Relaxed point defects in V3GaC (Cmcm)

Each is one defect in a periodic cell, named by the atoms that it adds and removes. Nearby atoms may have rearranged, and its site needn't be the most stable one. Unless it was free, the lattice is the bulk crystal's, which may come from another functional.

Hf in place of one V atom (C16Ga16HfV47), relaxed in r2SCAN:
80
Lattice="5.9421 0 -7.9382 -5.9421 0 -7.9382 0 10.1712 0" pbc="T T T"
V 0.003 3.76 -15.53
Hf 0.003 0.447 -13.891
V -1.477 5.474 -13.891
V 1.483 5.474 -13.891
Ga 0.003 7.591 -13.891
V 0.003 3.759 -12.251
V -1.487 8.845 -12.164
V 1.493 8.845 -12.163
C -2.969 0 -11.904
C -1.479 5.078 -11.907
C 1.485 5.078 -11.907
C 0.003 10.149 -11.777
V -2.957 6.395 -11.59
V 0.003 6.379 -11.57
V 2.963 6.396 -11.591
V -1.492 1.302 -11.531
V 1.498 1.303 -11.53
Ga -2.968 2.602 -9.922
Ga 0.003 2.607 -9.907
Ga 2.975 2.602 -9.921
V -4.455 4.69 -9.921
V -1.481 4.691 -9.922
V 1.487 4.69 -9.922
Ga -1.487 7.655 -9.899
Ga 1.494 7.655 -9.898
V -2.968 9.76 -9.922
V 2.974 9.76 -9.922
V 0.003 9.736 -9.848
V -4.444 1.302 -8.313
V -1.481 1.303 -8.273
V 1.487 1.303 -8.274
V 4.45 1.302 -8.313
V -2.979 6.396 -8.253
V 0.003 6.4 -8.251
V 2.985 6.395 -8.253
C -2.967 0 -7.939
C 0.003 0.004 -7.902
C 2.973 0 -7.939
C -4.457 5.078 -7.936
C -1.478 5.101 -7.937
C 1.484 5.101 -7.937
C 4.464 5.078 -7.936
V -4.449 8.845 -7.68
V 4.456 8.845 -7.68
V -2.948 3.798 -7.635
V 0.003 3.792 -7.595
V 2.955 3.799 -7.635
V -1.488 8.865 -7.589
V 1.495 8.865 -7.59
V -2.957 0.397 -5.952
V 0.003 0.429 -5.952
V 2.963 0.396 -5.952
Ga -1.491 2.508 -5.953
Ga 1.498 2.508 -5.953
Ga -4.36 2.565 -5.953
Ga 4.366 2.564 -5.953
V -1.49 5.505 -5.953
V 1.497 5.504 -5.953
Ga -3 7.594 -5.953
Ga 0.004 7.581 -5.952
Ga 3.006 7.594 -5.952
V -2.948 3.798 -4.27
V 0.003 3.792 -4.31
V 2.955 3.798 -4.27
V -1.488 8.865 -4.316
V 1.495 8.865 -4.315
C -2.967 0 -3.966
C 0.003 0.004 -4.003
C -1.478 5.101 -3.968
C 1.484 5.101 -3.968
V 0.003 6.4 -3.654
V -1.481 1.303 -3.632
V 1.487 1.303 -3.631
V 0.003 9.736 -2.057
Ga 0.003 2.607 -1.998
V -1.481 4.691 -1.983
Ga -1.487 7.655 -2.006
Ga 1.494 7.655 -2.007
V 0.003 6.379 -0.335
C 0.003 10.149 -0.128
